Relaxed structures from a DFT study of the coincidence interface of Si-terminated CoSi2(111) with Ta-terminated WC-type TaN(0001)

They can include metastable forms and reference structures, such as a clean host or a free molecule. Learned potentials proposed many of the starting structures, and made any amorphous part.

A slab (Co21N36Si42Ta48), relaxed in r2SCAN with the first 24 atoms held:
147
Lattice="9.3964 3.255 0 -7.5171 6.51 0 0 0 31.3547" pbc="T T F"
N 0.004 0.005 23.912
N 4.702 1.633 23.912
N 1.883 2.175 23.912
N -0.936 2.718 23.912
N -3.755 3.26 23.912
N 6.581 3.803 23.912
N 3.762 4.345 23.912
N 0.943 4.888 23.912
N -1.876 5.43 23.912
N -4.695 5.973 23.912
N 2.823 7.058 23.912
N 0.004 7.6 23.912
Ta 1.57 0.548 25.355
Ta -1.249 1.09 25.355
Ta 6.268 2.175 25.355
Ta 3.449 2.718 25.355
Ta 0.63 3.26 25.355
Ta -2.189 3.803 25.355
Ta -5.008 4.345 25.355
Ta 5.328 4.888 25.355
Ta 2.509 5.43 25.355
Ta -0.31 5.973 25.355
Ta -3.129 6.515 25.355
Ta 1.57 8.143 25.355
Si -4.07 3.8 7.049
Si 3.452 3.802 7.049
Si 7.207 3.806 7.049
Si 1.57 0.548 7.075
Si -0.31 3.809 7.054
Si -2.183 7.055 7.054
Si 1.565 7.054 7.054
Co -2.196 2.724 7.719
Co 1.569 2.719 7.723
Co 5.337 2.72 7.719
Co -4.066 5.972 7.723
Co -0.31 5.973 7.723
Co 3.446 5.963 7.719
Co 1.568 9.226 7.723
Si -0.317 1.638 8.488
Si 3.457 1.636 8.488
Si -2.185 4.891 8.522
Si 1.565 4.889 8.522
Si 5.328 4.888 8.518
Si -0.308 8.138 8.522
Si 3.448 8.134 8.488
Si -2.217 2.737 9.993
Si 1.559 2.733 9.996
Si 5.359 2.732 9.993
Si 3.446 5.939 9.993
Si -4.05 5.974 9.996
Si -0.31 5.973 10.006
Si 1.562 9.211 9.996
Co -0.349 1.642 10.812
Co 3.476 1.662 10.812
Co 3.461 8.104 10.812
Co -2.191 4.891 10.853
Co 1.568 4.884 10.853
Co 5.328 4.888 10.855
Co -0.306 8.143 10.853
Si 1.57 0.548 11.362
Si -4.056 3.796 11.615
Si -0.319 3.802 11.611
Si 3.448 3.816 11.615
Si 7.196 3.795 11.615
Si 1.575 7.05 11.611
Si -2.185 7.066 11.611
Si -0.344 1.64 13.06
Si 3.473 1.659 13.06
Si -2.22 4.882 13.096
Si 1.59 4.864 13.096
Si 5.328 4.888 13.108
Si 3.46 8.109 13.06
Si -0.299 8.172 13.096
Co 1.57 0.548 13.582
Co 7.137 3.727 14.115
Co -3.967 3.78 14.115
Co -0.3 3.797 14.096
Co 3.419 3.901 14.115
Co -2.198 7.052 14.096
Co 1.57 7.069 14.096
Si -0.31 5.973 14.22
Si -2.142 2.592 14.487
Si 1.624 2.556 14.531
Si 5.196 2.739 14.487
Si -4.235 6.006 14.531
Si 3.534 6.076 14.487
Si 1.682 9.356 14.531
Ta 5.328 4.888 16.421
Ta 1.57 0.548 16.557
Ta 3.435 2.736 16.614
Ta -4.985 4.348 16.614
Ta 8.138 4.324 16.614
Ta 0.567 3.286 16.703
Ta -2.189 3.862 16.66
Ta 2.458 5.401 16.66
Ta -0.31 5.973 16.679
Ta -3.075 6.557 16.703
Ta 1.579 8.075 16.703
Ta -1.198 8.656 16.66
N 4.715 1.653 18.128
N 1.877 2.175 18.087
N -0.96 2.718 18.128
N -3.763 3.261 18.059
N 6.586 3.81 18.059
N 3.766 4.338 18.059
N -4.692 5.978 18.087
N -7.511 6.51 18.087
N 2.834 7.036 18.128
N 0.933 4.879 18.168
N -1.878 5.444 18.168
N 0.017 7.596 18.168
Ta 1.57 0.548 19.535
Ta -1.251 1.092 19.543
Ta 3.451 2.718 19.543
Ta -5.008 4.343 19.543
Ta 5.328 4.888 19.508
Ta 6.268 2.183 19.56
Ta 0.627 3.254 19.57
Ta -2.196 3.799 19.56
Ta 2.516 5.426 19.56
Ta -0.31 5.973 19.586
Ta -3.133 6.52 19.57
Ta 1.576 8.144 19.57
N 0.005 0.009 21.006
N 4.701 1.639 21.014
N 1.885 2.172 21.006
N -0.941 2.714 21.014
N -3.759 3.254 20.998
N 6.578 3.809 20.998
N 3.769 4.345 20.998
N 0.946 4.886 21.021
N -1.879 5.428 21.021
N -4.699 5.972 21.006
N 2.828 7.056 21.014
N 0.004 7.604 21.021
Ta 1.57 0.548 22.464
Ta -1.25 1.09 22.464
Ta 6.267 2.178 22.469
Ta 3.449 2.719 22.464
Ta 0.63 3.258 22.471
Ta -2.191 3.801 22.469
Ta -5.007 4.344 22.464
Ta 5.328 4.888 22.457
Ta 2.512 5.429 22.469
Ta -0.31 5.973 22.476
Ta -3.13 6.516 22.471
Ta 1.571 8.144 22.471

A slab (Co22N36Si44Ta48), relaxed in r2SCAN with the first 24 atoms held:
150
Lattice="9.3964 3.255 0 -7.5171 6.51 0 0 0 31.3547" pbc="T T F"
N 0.004 0.005 23.912
N 4.702 1.633 23.912
N 1.883 2.175 23.912
N -0.936 2.718 23.912
N -3.755 3.26 23.912
N 6.581 3.803 23.912
N 3.762 4.345 23.912
N 0.943 4.888 23.912
N -1.876 5.43 23.912
N -4.695 5.973 23.912
N 2.823 7.058 23.912
N 0.004 7.6 23.912
Ta 1.57 0.548 25.355
Ta -1.249 1.09 25.355
Ta 6.268 2.175 25.355
Ta 3.449 2.718 25.355
Ta 0.63 3.26 25.355
Ta -2.189 3.803 25.355
Ta -5.008 4.345 25.355
Ta 5.328 4.888 25.355
Ta 2.509 5.43 25.355
Ta -0.31 5.973 25.355
Ta -3.129 6.515 25.355
Ta 1.57 8.143 25.355
Si -3.594 3.698 6.59
Si 0.22 3.699 6.594
Si 4.007 3.699 6.642
Si 7.722 3.668 6.603
Si 2.104 6.947 6.631
Si -5.438 6.969 6.615
Si -1.634 6.966 6.645
Co -1.693 2.595 7.185
Co -3.563 5.896 7.244
Co 2.109 2.646 7.302
Co 5.879 2.61 7.346
Co 0.247 5.853 7.313
Co 3.96 5.858 7.334
Co 2.085 9.103 7.291
Si 0.205 1.532 7.941
Si -1.684 4.771 7.927
Si 3.976 1.544 8.066
Si -5.422 4.788 8.062
Si 2.108 4.783 8.139
Si 5.846 4.783 8.085
Si 0.23 8.021 8.11
Si -1.7 2.576 9.451
Si -3.582 5.901 9.514
Si 5.899 2.638 9.618
Si 2.133 2.651 9.574
Si 0.238 5.853 9.569
Si 3.971 5.861 9.598
Si 2.099 9.101 9.557
Co 0.204 1.539 10.212
Co -1.726 4.736 10.189
Co 3.997 1.582 10.397
Co -5.402 4.782 10.398
Co 5.852 4.816 10.45
Co 0.25 7.969 10.505
Co 2.121 4.797 10.653
Si 0.158 3.675 10.89
Si -1.727 6.889 10.962
Si -5.45 6.99 11.034
Si 7.783 3.747 11.12
Si -3.545 3.743 11.154
Si 2.204 6.972 11.242
Si 4.058 3.714 11.276
Si -1.633 4.692 12.388
Si 0.281 1.756 12.473
Si 3.907 1.593 12.621
Si -5.344 4.871 12.646
Si 0.611 8.247 12.643
Si 5.98 4.949 12.686
Si 2.452 4.945 12.922
Co 0.411 3.948 13.141
Co -1.051 6.719 13.091
Co -5.522 7.103 13.281
Co 7.977 3.922 13.422
Co -3.394 3.936 13.731
Co 4.149 3.669 13.932
Co 2.44 7.145 14.059
Si 2.024 2.664 14.29
Si -1.274 2.782 14.291
Si 0.68 5.843 14.412
Si 4.27 5.907 14.402
Si 2.166 9.421 14.453
Si -4.295 5.93 14.588
Si -2.303 7.927 14.563
Si 6.264 3.616 14.673
Si -1.917 5.416 14.661
Co 0.075 8.246 14.75
Ta 1.606 0.565 16.533
Ta 0.603 3.302 16.522
Ta 8.149 4.307 16.493
Ta 3.46 2.748 16.593
Ta -2.217 3.774 16.642
Ta 2.509 5.444 16.566
Ta 4.404 7.557 16.589
Ta 5.299 4.882 16.672
Ta -0.339 6.007 16.709
Ta -3.122 6.554 16.733
Ta 1.63 8.121 16.689
Ta -1.246 8.679 16.826
N 1.874 2.201 18.028
N -0.939 2.704 18.041
N 0.019 0.014 18.062
N 6.597 3.816 18.137
N 3.75 4.334 18.106
N 0.945 4.895 18.075
N -1.884 5.414 18.148
N -4.709 5.967 18.098
N 5.634 6.51 18.122
N 2.837 7.027 18.108
N 4.689 1.637 18.177
N 0.026 7.616 18.168
Ta 1.567 0.553 19.521
Ta -1.239 1.096 19.528
Ta 0.627 3.26 19.512
Ta -5.009 4.344 19.549
Ta 2.509 5.425 19.54
Ta 6.271 2.179 19.609
Ta 3.436 2.72 19.551
Ta -2.189 3.797 19.555
Ta 5.329 4.887 19.564
Ta -0.308 5.967 19.573
Ta -3.137 6.511 19.586
Ta 1.582 8.147 19.565
N 0.008 0.012 20.998
N 4.692 1.635 21.025
N 1.877 2.177 20.992
N -0.931 2.716 20.994
N -3.756 3.26 21.01
N 6.588 3.812 21.016
N 3.757 4.345 21.006
N 0.945 4.881 21
N -1.876 5.424 21.018
N -4.703 5.973 21.006
N 2.826 7.055 21.006
N 0.012 7.598 21.026
Ta 1.569 0.549 22.46
Ta -1.246 1.092 22.463
Ta 6.268 2.176 22.48
Ta 3.445 2.719 22.467
Ta 0.63 3.259 22.457
Ta -2.188 3.8 22.467
Ta -5.008 4.345 22.467
Ta 5.328 4.888 22.47
Ta 2.509 5.429 22.464
Ta -0.308 5.97 22.473
Ta -3.131 6.514 22.475
Ta 1.573 8.144 22.47

A slab (Co25N36Si50Ta48), relaxed in r2SCAN with the first 24 atoms held:
159
Lattice="9.3964 3.255 0 -7.5171 6.51 0 0 0 31.3547" pbc="T T F"
N 0 0 23.912
N 4.698 1.628 23.912
N 1.879 2.17 23.912
N -0.94 2.713 23.912
N -3.759 3.255 23.912
N 6.577 3.798 23.912
N 3.759 4.34 23.912
N 0.94 4.883 23.912
N -1.879 5.425 23.912
N -4.698 5.968 23.912
N 2.819 7.053 23.912
N 0 7.595 23.912
Ta 3.132 1.085 25.355
Ta 0.313 1.628 25.355
Ta -2.506 2.17 25.355
Ta 7.83 2.713 25.355
Ta 5.011 3.255 25.355
Ta 2.192 3.798 25.355
Ta -0.626 4.34 25.355
Ta -3.445 4.883 25.355
Ta -6.264 5.425 25.355
Ta 4.072 5.968 25.355
Ta 1.253 6.51 25.355
Ta -1.566 7.053 25.355
Si 0.355 1.046 5.198
Si -1.533 4.296 5.21
Si 2.237 4.302 5.199
Si 5.999 4.298 5.205
Si 0.356 7.549 5.211
Si 4.118 7.549 5.217
Si -3.394 7.559 5.206
Co -3.403 3.202 5.893
Co 0.353 3.219 5.851
Co 4.118 3.227 5.866
Co 7.873 3.209 5.864
Co -5.277 6.475 5.866
Co -1.52 6.464 5.879
Co 2.235 6.465 5.888
Si 2.238 2.135 6.646
Si 2.24 8.641 6.645
Si -1.516 2.121 6.663
Si 5.991 2.13 6.654
Si -3.404 5.379 6.658
Si 0.359 5.379 6.673
Si 4.111 5.387 6.692
Si 0.371 3.212 8.121
Si 4.108 3.233 8.141
Si 7.85 3.208 8.138
Si -5.274 6.464 8.136
Si -3.393 3.19 8.164
Si -1.521 6.456 8.154
Si 2.234 6.468 8.165
Co -1.485 2.12 9.001
Co 2.249 2.147 8.971
Co 5.968 2.129 8.977
Co -3.407 5.364 8.977
Co 0.364 5.356 9.013
Co 4.11 5.392 9.038
Co 2.214 8.645 8.962
Si 0.411 1.028 9.696
Si -1.532 4.308 9.737
Si 5.988 4.291 9.729
Si -3.395 7.527 9.73
Si 0.327 7.54 9.709
Si 4.101 7.566 9.748
Si 2.242 4.306 9.76
Si -1.567 2.139 11.186
Si 2.341 2.126 11.192
Si 5.926 2.123 11.231
Si -3.391 5.333 11.216
Si 2.219 8.618 11.182
Si 0.315 5.353 11.271
Si 4.115 5.43 11.287
Co 6.074 4.327 12.131
Co 0.24 7.576 12.067
Co -1.448 4.163 12.197
Co -3.519 7.399 12.17
Co 4.054 7.699 12.179
Co 2.235 4.29 12.289
Co 1.11 0.606 12.418
Si 0.447 2.932 12.523
Si 2.126 6.501 12.537
Si 4.183 3.179 12.629
Si 8.099 3.267 12.606
Si -3.456 3.278 12.671
Si -1.572 6.437 12.713
Si -4.785 6.178 13.915
Si -0.17 7.971 14.346
Si -2.071 4.784 14.448
Si 5.361 4.879 14.414
Si -3.107 7.954 14.402
Si 0.357 0.315 14.509
Co 1.357 2.456 14.499
Si -0.884 2.701 14.539
Si 1.747 4.885 14.499
Co 7.407 3.916 14.606
Co -4.292 3.985 14.612
Si 2.884 7.293 14.551
Co 3.581 3.572 14.697
Ta -1.555 7.054 16.539
Ta 3.099 1.102 16.58
Ta -2.516 2.224 16.633
Ta 5.058 3.227 16.606
Ta -0.627 4.339 16.617
Ta -6.239 5.439 16.632
Ta 4.031 5.924 16.597
Ta 1.26 6.498 16.574
Ta 0.281 1.643 16.715
Ta -3.461 4.945 16.694
Ta 0.367 9.212 16.672
Ta 2.163 3.755 16.758
N -0.959 2.73 18.133
N 6.6 3.814 18.087
N 3.78 4.314 18.106
N 0.937 4.892 18.126
N -1.872 5.431 18.1
N -4.704 5.973 18.132
N -7.511 6.51 18.145
N 5.614 6.528 18.089
N 2.823 7.036 18.084
N -0.006 7.588 18.091
N -2.818 8.131 18.07
N 1.867 2.16 18.151
Ta 5.019 3.251 19.541
Ta 4.072 5.963 19.542
Ta 1.252 6.511 19.541
Ta -1.565 7.052 19.532
Ta 0.309 1.627 19.581
Ta -2.511 2.175 19.553
Ta 2.196 3.798 19.579
Ta -0.628 4.349 19.557
Ta -3.446 4.885 19.56
Ta -4.382 7.593 19.551
Ta 3.131 8.676 19.559
Ta 0.312 9.22 19.557
N 1.883 2.166 21.019
N -0.944 2.717 21.014
N 6.577 3.797 21.006
N 3.764 4.34 21.009
N 0.938 4.887 21.012
N -1.878 5.43 21.007
N -4.7 5.968 21.011
N 5.636 6.51 21.007
N 2.819 7.05 21.004
N -0.001 7.593 21.001
N -2.816 8.136 21
N 1.879 9.762 21.017
Ta 0.313 1.627 22.474
Ta -2.507 2.17 22.468
Ta 7.829 2.711 22.467
Ta 5.012 3.254 22.464
Ta 2.193 3.798 22.472
Ta -0.627 4.342 22.469
Ta -3.445 4.883 22.468
Ta 4.072 5.967 22.465
Ta 1.253 6.511 22.465
Ta -1.566 7.053 22.462
Ta -4.383 7.594 22.468
Ta 3.132 8.679 22.469

A slab (Co20N36Si40Ta48), relaxed in r2SCAN with the first 24 atoms held:
144
Lattice="9.3964 3.255 0 -7.5171 6.51 0 0 0 31.3547" pbc="T T F"
N 0.004 0.005 23.912
N 4.702 1.633 23.912
N 1.883 2.175 23.912
N -0.936 2.718 23.912
N -3.755 3.26 23.912
N 6.581 3.803 23.912
N 3.762 4.345 23.912
N 0.943 4.888 23.912
N -1.876 5.43 23.912
N -4.695 5.973 23.912
N 2.823 7.058 23.912
N 0.004 7.6 23.912
Ta 1.57 0.548 25.355
Ta -1.249 1.09 25.355
Ta 6.268 2.175 25.355
Ta 3.449 2.718 25.355
Ta 0.63 3.26 25.355
Ta -2.189 3.803 25.355
Ta -5.008 4.345 25.355
Ta 5.328 4.888 25.355
Ta 2.509 5.43 25.355
Ta -0.31 5.973 25.355
Ta -3.129 6.515 25.355
Ta 1.57 8.143 25.355
Si 0.685 4.241 7.406
Si 8.215 4.241 7.426
Si 4.426 4.294 7.432
Si -1.253 7.478 7.437
Si 2.554 7.485 7.436
Si 2.568 0.979 7.464
Si -3.082 4.275 7.473
Co 6.292 3.163 8.034
Co 0.656 6.407 8.047
Co -1.202 3.173 8.064
Co 2.577 3.153 8.08
Co -6.81 6.387 8.126
Co -3.112 6.409 8.236
Co 4.439 6.465 8.169
Si 0.685 2.079 8.809
Si 2.547 5.328 8.816
Si 6.318 5.327 8.83
Si 0.652 8.581 8.791
Si 4.438 2.084 8.9
Si -1.202 5.336 8.892
Si -4.958 5.335 8.999
Si 6.285 3.147 10.313
Si -1.207 3.202 10.331
Si 0.654 6.405 10.322
Si 2.587 3.146 10.356
Si -6.793 6.417 10.391
Si 4.445 6.46 10.442
Si -3.114 6.408 10.511
Co 0.678 2.087 11.109
Co 2.556 5.319 11.105
Co 6.329 5.329 11.143
Co 0.661 8.586 11.082
Co -1.201 5.339 11.248
Co 4.463 2.065 11.265
Co -4.99 5.379 11.561
Si 8.202 4.248 11.651
Si 2.506 7.461 11.829
Si 4.428 4.222 11.904
Si 0.68 4.293 11.87
Si -3.042 4.255 11.958
Si -1.193 7.494 11.978
Si 2.583 1.088 12.074
Si 0.673 2.279 13.275
Si 2.584 5.294 13.315
Si 6.252 5.345 13.323
Si 0.738 8.632 13.257
Si 4.511 1.971 13.639
Si -1.215 5.407 13.598
Si -4.723 5.853 14.163
Co 2.734 7.779 14.156
Co -3.066 4.192 14.344
Co 0.804 4.313 14.341
Co 4.247 4.123 14.372
Co -0.982 7.618 14.395
Co 2.398 1.59 14.507
Si 4.389 6.318 14.549
Si 0.173 0.338 14.586
Si -1.142 2.9 14.629
Si 6.655 3.449 14.607
Si 0.932 6.527 14.558
Ta 2.527 5.429 16.508
Ta -3.119 6.505 16.456
Ta 3.47 2.714 16.587
Ta 0.644 3.214 16.643
Ta -0.355 5.926 16.647
Ta 1.551 8.152 16.619
Ta -2.201 3.838 16.733
Ta 8.14 4.332 16.688
Ta -4.998 4.414 16.653
Ta 5.346 4.896 16.65
Ta -5.903 7.025 16.69
Ta -1.3 8.655 16.721
N 4.681 1.627 18.113
N 1.899 2.169 18.114
N -0.927 2.719 18.137
N -3.763 3.272 18.136
N 6.566 3.804 18.14
N 3.77 4.355 18.062
N 0.958 4.871 18.06
N -1.89 5.443 18.13
N -4.67 5.987 18.125
N 2.809 7.062 18.07
N -0.003 7.581 18.107
N 1.883 9.759 18.128
Ta 3.447 2.719 19.541
Ta 2.509 5.431 19.516
Ta -0.307 5.969 19.55
Ta -3.129 6.519 19.545
Ta 1.566 8.136 19.549
Ta 1.571 0.547 19.566
Ta -1.25 1.088 19.57
Ta 6.264 2.171 19.569
Ta 0.636 3.259 19.553
Ta -2.188 3.805 19.578
Ta -5.012 4.347 19.556
Ta 5.323 4.893 19.557
N 0.003 0.001 21.013
N 4.697 1.632 21.008
N 1.886 2.178 21.01
N -0.933 2.717 21.017
N -3.76 3.261 21.016
N 6.578 3.803 21.015
N 3.757 4.348 20.998
N 0.948 4.889 20.999
N -1.875 5.435 21.011
N -4.692 5.972 21.009
N 2.82 7.053 20.999
N 0.006 7.596 21.011
Ta 1.57 0.548 22.469
Ta -1.249 1.089 22.473
Ta 6.267 2.174 22.47
Ta 3.449 2.719 22.465
Ta 0.632 3.261 22.467
Ta -2.189 3.803 22.472
Ta -5.009 4.345 22.468
Ta 5.326 4.888 22.468
Ta 2.509 5.43 22.459
Ta -0.308 5.972 22.466
Ta -3.129 6.516 22.467
Ta 1.57 8.141 22.467

A slab (Co21N36Si42Ta48), relaxed in r2SCAN with the first 24 atoms held:
147
Lattice="9.3964 3.255 0 -7.5171 6.51 0 0 0 31.3547" pbc="T T F"
N 0 0 23.912
N 4.698 1.628 23.912
N 1.879 2.17 23.912
N -0.94 2.713 23.912
N -3.759 3.255 23.912
N 6.577 3.798 23.912
N 3.759 4.34 23.912
N 0.94 4.883 23.912
N -1.879 5.425 23.912
N -4.698 5.968 23.912
N 2.819 7.053 23.912
N 0 7.595 23.912
Ta 1.566 0.543 25.355
Ta -1.253 1.085 25.355
Ta 6.264 2.17 25.355
Ta 3.445 2.713 25.355
Ta 0.626 3.255 25.355
Ta -2.192 3.798 25.355
Ta -5.011 4.34 25.355
Ta 5.325 4.883 25.355
Ta 2.506 5.425 25.355
Ta -0.313 5.968 25.355
Ta -3.132 6.51 25.355
Ta 1.566 8.138 25.355
Si -3.896 3.992 7.049
Si 3.599 3.998 7.029
Si -2.02 7.267 7.03
Si 1.734 0.743 7.064
Si -0.152 4.006 7.058
Si 7.368 4.016 7.053
Si 1.715 7.255 7.059
Co 1.724 2.906 7.716
Co 5.489 2.934 7.686
Co -3.889 6.174 7.704
Co -0.159 6.172 7.717
Co 3.604 6.16 7.702
Co 1.726 9.431 7.727
Co -2.025 2.924 7.759
Si -5.78 5.08 8.437
Si -0.153 1.833 8.509
Si 3.621 1.839 8.48
Si -2.023 5.089 8.536
Si 1.721 5.082 8.494
Si 5.486 5.094 8.514
Si -0.161 8.345 8.495
Si -2.052 2.936 10.029
Si 1.727 2.917 9.99
Si 5.501 2.95 9.959
Si 3.597 6.129 9.979
Si -3.86 6.19 9.974
Si -0.161 6.164 10
Si 1.712 9.419 9.997
Co -5.739 5.057 10.732
Co 3.654 1.871 10.809
Co 1.713 5.057 10.813
Co -0.184 8.346 10.817
Co -0.17 1.838 10.866
Co -2.033 5.099 10.889
Co 5.473 5.089 10.854
Si 1.768 0.724 11.336
Si 1.743 7.257 11.453
Si -3.888 3.996 11.629
Si 3.589 4.022 11.626
Si 7.341 3.997 11.602
Si -2.04 7.262 11.625
Si -0.169 4.024 11.651
Si -5.737 5.064 12.983
Si 3.587 1.848 13.061
Si -0.238 1.885 13.109
Si 1.704 5.084 13.067
Si 5.449 5.103 13.111
Si -0.205 8.374 13.058
Si -2.049 5.126 13.153
Co 1.659 0.772 13.555
Co 1.769 7.317 13.706
Co 7.251 3.914 14.067
Co 3.533 4.091 14.116
Co -3.83 3.959 14.168
Co -0.187 4.112 14.165
Co -2.158 7.221 14.261
Si -0.05 6.387 14.378
Si -1.983 2.763 14.525
Si 1.713 2.803 14.512
Si 5.322 2.931 14.458
Si -4.219 6.183 14.541
Si 3.595 6.295 14.46
Si 1.794 9.495 14.499
Ta 5.345 4.902 16.432
Ta 1.574 0.567 16.56
Ta 3.46 2.737 16.576
Ta 8.142 4.325 16.615
Ta -4.986 4.369 16.636
Ta 2.479 5.403 16.604
Ta 1.575 8.065 16.629
Ta -1.187 8.642 16.641
Ta 0.563 3.267 16.712
Ta -2.191 3.863 16.719
Ta -0.365 5.932 16.734
Ta -3.084 6.53 16.735
N 3.764 4.341 18.031
N 4.72 1.644 18.125
N 1.888 2.178 18.082
N -0.964 2.704 18.141
N 6.578 3.805 18.054
N -4.702 5.982 18.106
N 5.621 6.516 18.085
N 2.828 7.031 18.095
N 0.015 7.586 18.145
N 1.887 9.753 18.068
N 0.936 4.867 18.162
N -1.892 5.436 18.209
Ta 1.566 0.544 19.535
Ta 3.451 2.716 19.532
Ta 8.142 4.337 19.542
Ta 5.323 4.883 19.508
Ta 2.511 5.421 19.543
Ta 4.379 7.593 19.547
Ta 1.573 8.137 19.549
Ta 6.268 2.178 19.552
Ta 0.628 3.249 19.572
Ta -2.201 3.791 19.582
Ta -0.308 5.967 19.595
Ta -3.139 6.52 19.586
N 0.002 0 21.001
N 4.698 1.637 21.013
N 1.885 2.168 21.004
N -0.942 2.706 21.018
N 6.574 3.802 20.996
N 3.764 4.341 20.992
N 0.947 4.881 21.02
N -1.882 5.424 21.031
N -4.705 5.968 21.01
N 5.631 6.502 21.003
N 2.821 7.05 21.006
N 0.003 7.601 21.016
Ta 1.565 0.543 22.463
Ta 6.265 2.173 22.467
Ta 3.446 2.715 22.462
Ta 0.628 3.253 22.471
Ta -2.194 3.795 22.474
Ta 8.143 4.338 22.464
Ta 5.324 4.882 22.457
Ta 2.509 5.424 22.465
Ta -0.312 5.968 22.478
Ta -3.134 6.512 22.475
Ta 4.384 7.594 22.465
Ta 1.568 8.138 22.466

A periodic cell (Co35N36Si70Ta48), relaxed in r2SCAN with the first 45 atoms held:
189
Lattice="9.3964 3.255 0 -7.5171 6.51 0 -0.1639 0.9145 26.5371" pbc="T T T"
Si 5.351 2.815 0.921
Si 1.863 2.893 0.924
Si -3.974 6.347 0.926
Si 1.836 9.407 0.949
Si 3.492 6.096 0.951
Si -0.205 6.317 0.955
Co -0.186 1.844 1.343
Si -2.055 2.938 1.257
Co 5.465 5.113 1.346
Co -2.04 5.101 1.364
Co 1.62 5.113 1.419
Co 3.623 8.277 1.414
Co -0.121 8.431 1.42
Co 3.585 1.849 1.851
Si 1.707 7.274 2.35
Si 1.687 0.742 2.382
Si -0.131 4.011 2.357
Si 3.576 4.045 2.383
Si 7.318 3.988 2.353
Si -3.946 4.058 2.355
Si -2.024 7.272 2.389
N -0.972 2.737 23.829
N -1.88 5.462 23.837
N 5.61 6.568 23.826
N 1.868 2.199 23.876
N 6.531 3.838 23.853
N 3.727 4.382 23.873
N 0.939 4.903 23.862
N -4.708 6.033 23.858
N 2.803 7.103 23.924
N -0.011 7.632 23.931
N -2.832 8.194 23.88
N 1.852 9.805 23.923
Ta 0.573 3.221 25.279
Ta -2.212 3.837 25.336
Ta 8.086 4.396 25.327
Ta 5.259 4.99 25.272
Ta -0.325 5.97 25.339
Ta -3.072 6.56 25.285
Ta 4.397 7.661 25.328
Ta 3.425 2.756 25.423
Ta 2.438 5.461 25.367
Ta -5.94 7.055 25.364
Ta -1.253 8.77 25.368
Ta 1.547 8.18 25.582
Si -0.177 1.839 3.83
Si -2.041 5.105 3.838
Si 1.7 5.105 3.844
Si 5.46 5.114 3.831
Si -0.163 8.366 3.845
Si 3.586 8.35 3.84
Si 3.589 1.846 4.047
Co -3.924 4.02 4.6
Co -0.174 4.008 4.605
Co 7.34 4.029 4.601
Co 3.586 4.055 4.637
Co -5.844 7.251 4.634
Co -2.013 7.256 4.643
Co 1.707 7.273 4.607
Si -2.054 2.936 5.412
Si 1.698 2.933 5.417
Si 5.475 2.942 5.413
Si -3.927 6.179 5.413
Si -0.148 6.168 5.418
Si 3.591 6.215 5.409
Si 1.679 9.433 5.416
Si -3.928 4.018 6.922
Si -0.171 4.014 6.93
Si 3.587 4.016 6.946
Si 7.343 4.027 6.926
Si -5.814 7.266 6.942
Si 1.705 7.27 6.931
Si -2.041 7.274 6.952
Co -2.055 2.943 7.714
Co 1.707 2.923 7.706
Co 5.473 2.938 7.703
Co -3.922 6.189 7.699
Co -0.168 6.18 7.715
Co 3.588 6.183 7.697
Co 1.694 9.443 7.706
Si 3.586 8.357 8.43
Si -0.18 1.849 8.468
Si 3.594 1.848 8.471
Si -2.047 5.104 8.499
Si 1.709 5.096 8.47
Si 5.467 5.105 8.486
Si -0.175 8.353 8.48
Si 1.702 2.922 9.996
Si 5.483 2.95 9.987
Si -2.076 2.953 10.01
Si -3.895 6.205 9.986
Si -0.174 6.173 10.012
Si 3.587 6.154 9.99
Si 1.7 9.433 9.996
Co 3.635 8.329 10.716
Co -0.215 1.862 10.792
Co 3.628 1.874 10.79
Co -2.053 5.112 10.841
Co 1.706 5.076 10.781
Co 5.46 5.099 10.82
Co -0.191 8.347 10.797
Si -5.807 7.263 11.37
Si 1.734 7.271 11.463
Si -3.906 4.007 11.598
Si -0.18 4.03 11.603
Si 3.578 4.024 11.592
Si 7.33 4.001 11.569
Si -2.053 7.27 11.613
Si 3.575 1.842 13.04
Si -0.208 1.859 13.037
Si 1.709 5.091 13.034
Si 3.646 8.343 12.963
Si -0.186 8.364 13.04
Si -2.056 5.119 13.106
Si 5.458 5.094 13.08
Co -5.841 7.278 13.579
Co 1.789 7.314 13.729
Co 7.253 3.907 14.019
Co -3.82 3.949 14.097
Co -0.186 4.102 14.056
Co 3.531 4.084 14.051
Co -2.117 7.213 14.171
Si -0.034 6.356 14.333
Si 5.315 2.925 14.427
Si 3.623 6.279 14.416
Si -1.96 2.759 14.486
Si 1.706 2.807 14.487
Si -4.184 6.169 14.513
Si 1.797 9.51 14.48
Ta 5.324 4.939 16.383
Ta 3.44 2.788 16.55
Ta -5.954 7.119 16.515
Ta 8.127 4.359 16.585
Ta 2.456 5.452 16.563
Ta 4.393 7.664 16.588
Ta 1.553 8.109 16.612
Ta -1.209 8.683 16.616
Ta 0.542 3.311 16.667
Ta -2.214 3.9 16.667
Ta -0.385 5.977 16.699
Ta -3.099 6.583 16.709
N 1.868 2.222 18.044
N 6.56 3.846 18.02
N 3.744 4.386 17.997
N 5.603 6.559 18.04
N 1.869 9.793 18.042
N -0.983 2.745 18.099
N 0.918 4.912 18.123
N -4.718 6.022 18.069
N 2.806 7.075 18.065
N -0.005 7.627 18.122
N -2.818 8.201 18.099
N -1.912 5.476 18.17
Ta 3.431 2.759 19.501
Ta 0.609 3.29 19.531
Ta -2.22 3.832 19.536
Ta 8.124 4.377 19.508
Ta 5.303 4.926 19.468
Ta 2.492 5.465 19.511
Ta -3.158 6.562 19.55
Ta -5.972 7.095 19.502
Ta 4.358 7.636 19.509
Ta 1.553 8.179 19.532
Ta -1.268 8.73 19.526
Ta -0.326 6.009 19.562
N 1.868 2.207 20.968
N -0.963 2.744 20.972
N 6.555 3.842 20.956
N 3.74 4.382 20.956
N 0.931 4.923 20.981
N -1.896 5.466 20.988
N -4.726 6.012 20.971
N 5.609 6.549 20.956
N 2.798 7.095 20.984
N -0.01 7.643 20.997
N -2.837 8.193 20.98
N 1.861 9.802 20.979
Ta 3.427 2.756 22.435
Ta 0.612 3.291 22.417
Ta -2.214 3.837 22.414
Ta 8.119 4.372 22.424
Ta 5.299 4.923 22.4
Ta 2.491 5.469 22.437
Ta -0.321 6.01 22.444
Ta -3.151 6.558 22.423
Ta -5.974 7.094 22.435
Ta 4.36 7.645 22.425
Ta -1.27 8.722 22.441
Ta 1.549 8.18 22.484
